Relaxed structures: Fm-3m Ag(111) on I4/mmm Ca2ZnN2(110)

13 cells of Ag(111) on 3 of Ca2ZnN2(110), with [1-21] along [1-10]; the film is strained by +0.8% and +0.2% in the plane and −0.2% along its normal. The learned potential PET-MAD placed the film on the substrate, for up to three pairs of terminations. DFT then relaxed up to 6 Å on each side of the interface, with the rest of the substrate held and the rest of the film rigid, and the same atoms of each slab alone.

The interface (Ag65Ca54N54Zn27), relaxed in r2SCAN+rVV10:
200
Lattice="5.0392 0 0 -2.5196 18.7945 0 0 0 46.08" pbc="T T F"
Zn 2.52 6.262 7.01
Zn 0 12.527 7.01
Zn -2.519 18.791 7.01
N -0.001 1.822 7.109
Ca 2.521 2.103 7.103
Ca 0.002 4.162 7.102
N 2.513 4.436 7.111
N 2.519 8.087 7.109
Ca 0.001 8.368 7.103
Ca 2.522 10.427 7.102
N -0.007 10.701 7.111
N -0.001 14.352 7.109
Ca 2.521 14.633 7.103
Ca 0.003 16.692 7.102
N 2.513 16.966 7.111
Zn 2.521 -0.001 9.55
Zn 0.001 6.264 9.55
Zn 2.521 12.529 9.55
N 2.519 1.824 9.553
Ca -0.001 2.037 9.579
Ca 2.519 4.228 9.58
N -0.003 4.439 9.555
N 0 8.088 9.553
Ca 2.519 8.302 9.579
Ca -0.001 10.493 9.58
N 2.516 10.704 9.555
N 2.519 14.353 9.553
Ca -0.001 14.566 9.579
Ca 2.519 16.758 9.58
N -0.003 16.969 9.555
Zn 0 0 12.074
N 0 1.826 12.074
Ca 2.52 2.039 12.074
Ca 0 4.226 12.074
N 2.52 4.439 12.074
Zn 2.52 6.265 12.074
N 2.52 8.091 12.074
Ca 0 8.304 12.074
Ca 2.52 10.491 12.074
N 0 10.703 12.074
Zn 0 12.53 12.074
N 0 14.356 12.074
Ca 2.52 14.569 12.074
Ca 0 16.756 12.074
N 2.52 16.968 12.074
Zn 2.52 0 14.594
N 2.52 1.826 14.594
Ca 0 2.039 14.594
Ca 2.52 4.226 14.594
N 0 4.439 14.594
Zn 0 6.265 14.594
N 0 8.091 14.594
Ca 2.52 8.304 14.594
Ca 0 10.491 14.594
N 2.52 10.703 14.594
Zn 2.52 12.53 14.594
N 2.52 14.356 14.594
Ca 0 14.569 14.594
Ca 2.52 16.756 14.594
N 0 16.968 14.594
Zn 0 0 17.113
N 0 1.826 17.113
Ca 2.52 2.039 17.113
Ca 0 4.226 17.113
N 2.52 4.439 17.113
Zn 2.52 6.265 17.113
N 2.52 8.091 17.113
Ca 0 8.304 17.113
Ca 2.52 10.491 17.113
N 0 10.703 17.113
Zn 0 12.53 17.113
N 0 14.356 17.113
Ca 2.52 14.569 17.113
Ca 0 16.756 17.113
N 2.52 16.968 17.113
Zn 2.52 0 19.633
N 2.52 1.826 19.633
Ca 0 2.039 19.633
Ca 2.52 4.226 19.633
N 0 4.439 19.633
Zn 0 6.265 19.633
N 0 8.091 19.633
Ca 2.52 8.304 19.633
Ca 0 10.491 19.633
N 2.52 10.703 19.633
Zn 2.52 12.53 19.633
N 2.52 14.356 19.633
Ca 0 14.569 19.633
Ca 2.52 16.756 19.633
N 0 16.968 19.633
Zn 0 0 22.153
N 0 1.826 22.153
Ca 2.52 2.039 22.153
Ca 0 4.226 22.153
N 2.52 4.439 22.153
Zn 2.52 6.265 22.153
N 2.52 8.091 22.153
Ca 0 8.304 22.153
Ca 2.52 10.491 22.153
N 0 10.703 22.153
Zn 0 12.53 22.153
N 0 14.356 22.153
Ca 2.52 14.569 22.153
Ca 0 16.756 22.153
N 2.52 16.968 22.153
Zn 2.528 0 24.657
N 2.506 1.822 24.655
Ca -0.008 2.02 24.652
Ca 2.52 4.242 24.654
N 0.003 4.44 24.657
Zn -0.002 6.264 24.657
N -0.004 8.087 24.657
Ca 2.514 8.285 24.654
Ca -0.012 10.507 24.652
N 2.502 10.705 24.655
Zn 2.526 12.527 24.656
N 2.549 14.352 24.661
Ca 0.025 14.55 24.659
Ca 2.544 16.771 24.659
N 0.028 16.97 24.662
N -0.036 1.823 27.115
Ca 2.49 2.053 27.112
Ca 0.001 4.2 27.103
N 2.537 4.422 27.126
N 2.519 8.102 27.123
Ca -0.012 8.325 27.106
Ca 2.483 10.471 27.112
N -0.043 10.701 27.115
Ca 2.563 14.577 27.105
Ca 0.039 16.741 27.108
N 0.069 14.38 27.153
N 2.583 16.938 27.153
Zn 2.502 6.263 27.359
Zn -0.005 12.536 27.372
Zn 2.516 18.782 27.371
Ag 3.481 4.748 29.674
Ag 0.916 6.196 29.729
Ag 3.515 7.65 29.694
Ag 0.893 14.841 29.672
Ag -1.607 16.352 29.696
Ag 1.207 0.441 29.782
Ag 3.742 1.841 29.812
Ag -1.291 10.549 29.817
Ag 1.188 11.954 29.777
Ag -1.487 13.391 29.784
Ag 1.061 17.799 29.794
Ag 1.103 3.304 29.864
Ag 1.131 9.084 29.865
Ag 2.724 14.889 32.045
Ag 0.211 16.295 32.044
Ag 2.796 0.417 32.128
Ag 0.283 1.845 32.146
Ag 2.797 3.31 32.102
Ag 0.214 4.752 32.089
Ag 2.727 6.195 32.064
Ag 0.222 7.64 32.094
Ag 2.804 9.082 32.109
Ag 0.287 10.544 32.145
Ag 2.792 11.973 32.124
Ag 0.241 13.421 32.098
Ag -2.271 17.766 32.106
Ag 4.444 0.405 34.435
Ag 1.924 1.851 34.435
Ag 4.444 3.296 34.435
Ag 1.924 4.742 34.435
Ag -0.595 6.188 34.435
Ag 1.924 7.633 34.435
Ag -0.595 9.079 34.435
Ag 1.924 10.525 34.435
Ag -0.595 11.971 34.435
Ag 1.924 13.416 34.435
Ag -0.595 14.862 34.435
Ag 1.924 16.308 34.435
Ag -0.595 17.754 34.435
Ag 1.083 0.402 36.778
Ag 3.603 1.847 36.778
Ag 1.083 3.293 36.778
Ag 3.603 4.739 36.778
Ag 1.083 6.184 36.778
Ag 3.603 7.63 36.778
Ag 1.083 9.076 36.778
Ag 3.603 10.522 36.778
Ag 1.083 11.967 36.778
Ag -1.436 13.413 36.778
Ag 1.083 14.859 36.778
Ag -1.436 16.305 36.778
Ag 1.083 17.75 36.778
Ag 2.761 0.404 39.129
Ag 0.241 1.85 39.129
Ag 2.761 3.296 39.129
Ag 0.241 4.742 39.129
Ag 2.761 6.187 39.129
Ag 0.241 7.633 39.129
Ag 2.761 9.079 39.129
Ag 0.241 10.524 39.129
Ag 2.761 11.97 39.129
Ag 0.241 13.416 39.129
Ag 2.761 14.862 39.129
Ag 0.241 16.307 39.129
Ag -2.278 17.753 39.129

The strained slab of Fm-3m Ag(111) alone (Ag65), relaxed in r2SCAN+rVV10:
65
Lattice="5.0392 0 0 -2.5196 18.7945 0 0 0 22.4" pbc="T T F"
Ag 1.111 0.412 6.545
Ag 3.631 1.857 6.545
Ag 1.11 3.303 6.544
Ag 3.63 4.749 6.545
Ag 1.109 6.194 6.543
Ag 3.63 7.64 6.545
Ag 1.111 9.086 6.544
Ag -1.408 10.532 6.545
Ag 1.111 11.978 6.545
Ag -1.41 13.424 6.544
Ag 1.109 14.869 6.545
Ag -1.41 16.314 6.544
Ag 1.11 17.76 6.544
Ag 2.789 0.41 8.873
Ag 0.27 1.856 8.873
Ag 2.789 3.302 8.872
Ag 0.269 4.748 8.872
Ag 2.788 6.194 8.872
Ag 0.269 7.639 8.872
Ag 2.79 9.085 8.872
Ag 0.27 10.531 8.873
Ag 2.789 11.977 8.872
Ag 0.269 13.422 8.872
Ag 2.788 14.868 8.872
Ag 0.269 16.314 8.872
Ag -2.25 17.76 8.872
Ag 4.461 0.411 11.2
Ag 1.941 1.857 11.2
Ag 4.461 3.302 11.2
Ag 1.941 4.748 11.2
Ag -0.578 6.194 11.2
Ag 1.941 7.639 11.2
Ag -0.578 9.085 11.2
Ag 1.941 10.531 11.2
Ag -0.578 11.977 11.2
Ag 1.941 13.422 11.2
Ag -0.578 14.868 11.2
Ag 1.941 16.314 11.2
Ag -0.578 17.76 11.2
Ag 1.1 0.407 13.543
Ag 3.62 1.853 13.543
Ag 1.1 3.299 13.543
Ag 3.62 4.745 13.543
Ag 1.1 6.19 13.543
Ag 3.62 7.636 13.543
Ag 1.1 9.082 13.543
Ag 3.62 10.528 13.543
Ag 1.1 11.973 13.543
Ag -1.419 13.419 13.543
Ag 1.1 14.865 13.543
Ag -1.419 16.311 13.543
Ag 1.1 17.756 13.543
Ag 2.778 0.41 15.894
Ag 0.258 1.856 15.894
Ag 2.778 3.302 15.894
Ag 0.258 4.748 15.894
Ag 2.778 6.193 15.894
Ag 0.258 7.639 15.894
Ag 2.778 9.085 15.894
Ag 0.258 10.53 15.894
Ag 2.778 11.976 15.894
Ag 0.258 13.422 15.894
Ag 2.778 14.868 15.894
Ag 0.258 16.313 15.894
Ag -2.261 17.759 15.894
